Relaxed crystal structures

Mg2HfB6 (P6/mmm), relaxed in r2SCAN:
{"group": "P6/mmm", "cell": {"a": 3.097, "c": 10.569}, "sites": [["Hf", "1a", 0, 0, 0], ["Mg", "2e", 0, 0, 0.3352], ["B", "4h", "1/3", "2/3", 0.1643], ["B", "2d", "1/3", "2/3", 0.5]]}

HfZrN2 (I41/amd), relaxed in r2SCAN:
{"group": "I4_1/amd", "origin": 1, "cell": {"a": 4.556, "c": 9.116}, "sites": [["Hf", "4a", 0, 0, 0], ["Zr", "4b", 0, 0, 0.5], ["N", "8e", 0, 0, 0.2459]]}

HfTiN2 (Fd-3m), relaxed in r2SCAN:
{"group": "Fd-3m", "origin": 2, "cell": {"a": 8.787}, "sites": [["Hf", "16c", 0, 0, 0], ["Ti", "16d", 0.5, 0.5, 0.5], ["N", "32e", 0.2529, 0.2529, 0.2529]]}
